Relaxed crystal structures

PrZrN2 (R-3m), relaxed in r2SCAN:
{"group": "R-3m", "cell": {"a": 3.388, "c": 17.381}, "sites": [["Pr", "3a", 0, 0, 0], ["Zr", "3b", 0, 0, 0.5], ["N", "6c", 0, 0, 0.236]]}

HfZrCN (R3m), relaxed in r2SCAN:
{"group": "R3m", "cell": {"a": 3.264, "c": 16.015}, "sites": [["Hf", "3a", 0, 0, 0], ["Zr", "3a", 0, 0, 0.4977], ["C", "3a", 0, 0, 0.7473], ["N", "3a", 0, 0, 0.2506]]}

ErZrN2 (R-3m), relaxed in r2SCAN:
{"group": "R-3m", "cell": {"a": 3.303, "c": 16.317}, "sites": [["Er", "3a", 0, 0, 0], ["Zr", "3b", 0, 0, 0.5], ["N", "6c", 0, 0, 0.2453]]}

HfZr3BN3 (Pm-3m), relaxed in r2SCAN:
{"group": "Pm-3m", "cell": {"a": 4.641}, "sites": [["Hf", "1a", 0, 0, 0], ["Zr", "3c", 0, 0.5, 0.5], ["B", "1b", 0.5, 0.5, 0.5], ["N", "3d", 0.5, 0, 0]]}
